Relaxed structures: LaScGa6

In LaScGa6, one Ga atom in 24 (next to 8 Ga and 4 La) was replaced by In, Sn or Hg. All runs used one cell of 32 atoms, in which the atoms and the lattice relaxed.

LaScGa6 (P4/mmm), relaxed in HSE12s:
{"group": "P4/mmm", "cell": {"a": 4.3, "c": 8.537}, "sites": [["Ga", "1c", 0.5, 0.5, 0], ["Ga", "1d", 0.5, 0.5, 0.5], ["Ga", "4i", 0, 0.5, 0.2683], ["La", "1a", 0, 0, 0], ["Sc", "1b", 0, 0, 0.5]]}

In substituting for Ga (next to 8 Ga and 4 La) in LaScGa6 (P4/mmm), 1 in 24, relaxed in r2SCAN:
{"group": "I4/mmm", "cell": {"a": 8.625, "c": 16.975}, "sites": [["Ga", "2a", 0, 0, 0], ["Ga", "4c", 0, 0.5, 0], ["Ga", "4d", 0, 0.5, 0.25], ["Ga", "4e", 0, 0, 0.2528], ["Ga", "16n", 0, 0.2502, 0.1356], ["Ga", "16n", 0, 0.2576, 0.3654], ["In", "2b", 0, 0, 0.5], ["La", "8h", 0.2456, 0.2456, 0], ["Sc", "8f", 0.25, 0.25, 0.25]]}

In substituting for Ga (next to 8 Ga and 4 La) in LaScGa6 (P4/mmm), 1 in 24, relaxed in PBEsol:
{"group": "I4/mmm", "cell": {"a": 8.546, "c": 16.802}, "sites": [["Ga", "2a", 0, 0, 0], ["Ga", "4c", 0, 0.5, 0], ["Ga", "4d", 0, 0.5, 0.25], ["Ga", "4e", 0, 0, 0.2528], ["Ga", "16n", 0, 0.2492, 0.1348], ["Ga", "16n", 0, 0.2566, 0.3661], ["In", "2b", 0, 0, 0.5], ["La", "8h", 0.2457, 0.2457, 0], ["Sc", "8f", 0.25, 0.25, 0.25]]}

In substituting for Ga (next to 8 Ga and 4 La) in LaScGa6 (P4/mmm), 1 in 24, relaxed in r2SCAN+SOC:
{"group": "I4/mmm", "cell": {"a": 8.627, "c": 16.966}, "sites": [["Ga", "2a", 0, 0, 0], ["Ga", "4c", 0, 0.5, 0], ["Ga", "4d", 0, 0.5, 0.25], ["Ga", "4e", 0, 0, 0.2528], ["Ga", "16n", 0, 0.2502, 0.1356], ["Ga", "16n", 0, 0.2575, 0.3654], ["In", "2b", 0, 0, 0.5], ["La", "8h", 0.2456, 0.2456, 0], ["Sc", "8f", 0.25, 0.25, 0.25]]}

In substituting for Ga (next to 8 Ga and 4 La) in LaScGa6 (P4/mmm), 1 in 24, relaxed in HSE06:
{"group": "I4/mmm", "cell": {"a": 8.646, "c": 17.011}, "sites": [["Ga", "2b", 0, 0, 0.5], ["Ga", "4c", 0, 0.5, 0], ["Ga", "4d", 0, 0.5, 0.25], ["Ga", "4e", 0, 0, 0.2471], ["Ga", "16n", 0, 0.25, 0.365], ["Ga", "16n", 0, 0.2571, 0.1341], ["In", "2a", 0, 0, 0], ["La", "8h", 0.2457, 0.2457, 0.5], ["Sc", "8f", 0.25, 0.25, 0.25]]}

In substituting for Ga (next to 8 Ga and 4 La) in LaScGa6 (P4/mmm), 1 in 24, relaxed in HSE12s:
{"group": "I4/mmm", "cell": {"a": 8.66, "c": 17.031}, "sites": [["Ga", "2b", 0, 0, 0.5], ["Ga", "4c", 0, 0.5, 0], ["Ga", "4d", 0, 0.5, 0.25], ["Ga", "4e", 0, 0, 0.2471], ["Ga", "16n", 0, 0.2501, 0.365], ["Ga", "16n", 0, 0.2571, 0.1341], ["In", "2a", 0, 0, 0], ["La", "8h", 0.2457, 0.2457, 0.5], ["Sc", "8f", 0.25, 0.25, 0.25]]}

Sn substituting for Ga (next to 8 Ga and 4 La) in LaScGa6 (P4/mmm), 1 in 24, relaxed in r2SCAN:
{"group": "I4/mmm", "cell": {"a": 8.621, "c": 17.005}, "sites": [["Ga", "2a", 0, 0, 0], ["Ga", "4c", 0, 0.5, 0], ["Ga", "4d", 0, 0.5, 0.25], ["Ga", "4e", 0, 0, 0.2527], ["Ga", "16n", 0, 0.2481, 0.1354], ["Ga", "16n", 0, 0.2583, 0.3646], ["La", "8h", 0.2475, 0.2475, 0], ["Sc", "8f", 0.25, 0.25, 0.25], ["Sn", "2b", 0, 0, 0.5]]}

Sn substituting for Ga (next to 8 Ga and 4 La) in LaScGa6 (P4/mmm), 1 in 24, relaxed in PBEsol:
{"group": "I4/mmm", "cell": {"a": 8.541, "c": 16.829}, "sites": [["Ga", "2a", 0, 0, 0], ["Ga", "4c", 0, 0.5, 0], ["Ga", "4d", 0, 0.5, 0.25], ["Ga", "4e", 0, 0, 0.2528], ["Ga", "16n", 0, 0.2477, 0.1346], ["Ga", "16n", 0, 0.2573, 0.3654], ["La", "8h", 0.2473, 0.2473, 0], ["Sc", "8f", 0.25, 0.25, 0.25], ["Sn", "2b", 0, 0, 0.5]]}

Sn substituting for Ga (next to 8 Ga and 4 La) in LaScGa6 (P4/mmm), 1 in 24, relaxed in r2SCAN+SOC:
{"group": "I4/mmm", "cell": {"a": 8.623, "c": 16.999}, "sites": [["Ga", "2a", 0, 0, 0], ["Ga", "4c", 0, 0.5, 0], ["Ga", "4d", 0, 0.5, 0.25], ["Ga", "4e", 0, 0, 0.2528], ["Ga", "16n", 0, 0.248, 0.1354], ["Ga", "16n", 0, 0.2583, 0.3646], ["La", "8h", 0.2475, 0.2475, 0], ["Sc", "8f", 0.25, 0.25, 0.25], ["Sn", "2b", 0, 0, 0.5]]}

Sn substituting for Ga (next to 8 Ga and 4 La) in LaScGa6 (P4/mmm), 1 in 24, relaxed in HSE06:
{"group": "I4/mmm", "cell": {"a": 8.639, "c": 17.052}, "sites": [["Ga", "2a", 0, 0, 0], ["Ga", "4c", 0, 0.5, 0], ["Ga", "4d", 0, 0.5, 0.25], ["Ga", "4e", 0, 0, 0.2525], ["Ga", "16n", 0, 0.2479, 0.1347], ["Ga", "16n", 0, 0.2573, 0.3652], ["La", "8h", 0.2479, 0.2479, 0], ["Sc", "8f", 0.25, 0.25, 0.25], ["Sn", "2b", 0, 0, 0.5]]}

Sn substituting for Ga (next to 8 Ga and 4 La) in LaScGa6 (P4/mmm), 1 in 24, relaxed in HSE12s:
{"group": "I4/mmm", "cell": {"a": 8.651, "c": 17.076}, "sites": [["Ga", "2a", 0, 0, 0], ["Ga", "4c", 0, 0.5, 0], ["Ga", "4d", 0, 0.5, 0.25], ["Ga", "4e", 0, 0, 0.2525], ["Ga", "16n", 0, 0.2478, 0.1348], ["Ga", "16n", 0, 0.2571, 0.3651], ["La", "8h", 0.2479, 0.2479, 0], ["Sc", "8f", 0.25, 0.25, 0.25], ["Sn", "2b", 0, 0, 0.5]]}

Hg substituting for Ga (next to 8 Ga and 4 La) in LaScGa6 (P4/mmm), 1 in 24, relaxed in r2SCAN:
{"group": "I4/mmm", "cell": {"a": 8.629, "c": 16.967}, "sites": [["Ga", "2a", 0, 0, 0], ["Ga", "4c", 0, 0.5, 0], ["Ga", "4d", 0, 0.5, 0.25], ["Ga", "4e", 0, 0, 0.2541], ["Ga", "16n", 0, 0.2504, 0.1353], ["Ga", "16n", 0, 0.2646, 0.3647], ["Hg", "2b", 0, 0, 0.5], ["La", "8h", 0.2467, 0.2467, 0], ["Sc", "8f", 0.25, 0.25, 0.25]]}

Hg substituting for Ga (next to 8 Ga and 4 La) in LaScGa6 (P4/mmm), 1 in 24, relaxed in PBEsol:
{"group": "I4/mmm", "cell": {"a": 8.543, "c": 16.799}, "sites": [["Ga", "2b", 0, 0, 0.5], ["Ga", "4c", 0, 0.5, 0], ["Ga", "4d", 0, 0.5, 0.25], ["Ga", "4e", 0, 0, 0.2469], ["Ga", "16n", 0, 0.2495, 0.3654], ["Ga", "16n", 0, 0.2597, 0.1343], ["Hg", "2a", 0, 0, 0], ["La", "8h", 0.2466, 0.2466, 0.5], ["Sc", "8f", 0.25, 0.25, 0.25]]}

Hg substituting for Ga (next to 8 Ga and 4 La) in LaScGa6 (P4/mmm), 1 in 24, relaxed in r2SCAN+SOC:
{"group": "I4/mmm", "cell": {"a": 8.623, "c": 16.975}, "sites": [["Ga", "2b", 0, 0, 0.5], ["Ga", "4c", 0, 0.5, 0], ["Ga", "4d", 0, 0.5, 0.25], ["Ga", "4e", 0, 0, 0.2465], ["Ga", "16n", 0, 0.2503, 0.3648], ["Ga", "16n", 0, 0.2629, 0.1352], ["Hg", "2a", 0, 0, 0], ["La", "8h", 0.247, 0.247, 0.5], ["Sc", "8f", 0.25, 0.25, 0.25]]}

Hg substituting for Ga (next to 8 Ga and 4 La) in LaScGa6 (P4/mmm), 1 in 24, relaxed in HSE06:
{"group": "I4/mmm", "cell": {"a": 8.647, "c": 17.008}, "sites": [["Ga", "2a", 0, 0, 0], ["Ga", "4c", 0, 0.5, 0], ["Ga", "4d", 0, 0.5, 0.25], ["Ga", "4e", 0, 0, 0.2535], ["Ga", "16n", 0, 0.2508, 0.1347], ["Ga", "16n", 0, 0.2618, 0.3656], ["Hg", "2b", 0, 0, 0.5], ["La", "8h", 0.2465, 0.2465, 0], ["Sc", "8f", 0.25, 0.25, 0.25]]}

Hg substituting for Ga (next to 8 Ga and 4 La) in LaScGa6 (P4/mmm), 1 in 24, relaxed in HSE12s:
{"group": "I4/mmm", "cell": {"a": 8.661, "c": 17.029}, "sites": [["Ga", "2a", 0, 0, 0], ["Ga", "4c", 0, 0.5, 0], ["Ga", "4d", 0, 0.5, 0.25], ["Ga", "4e", 0, 0, 0.2536], ["Ga", "16n", 0, 0.251, 0.1348], ["Ga", "16n", 0, 0.2623, 0.3656], ["Hg", "2b", 0, 0, 0.5], ["La", "8h", 0.2465, 0.2465, 0], ["Sc", "8f", 0.25, 0.25, 0.25]]}
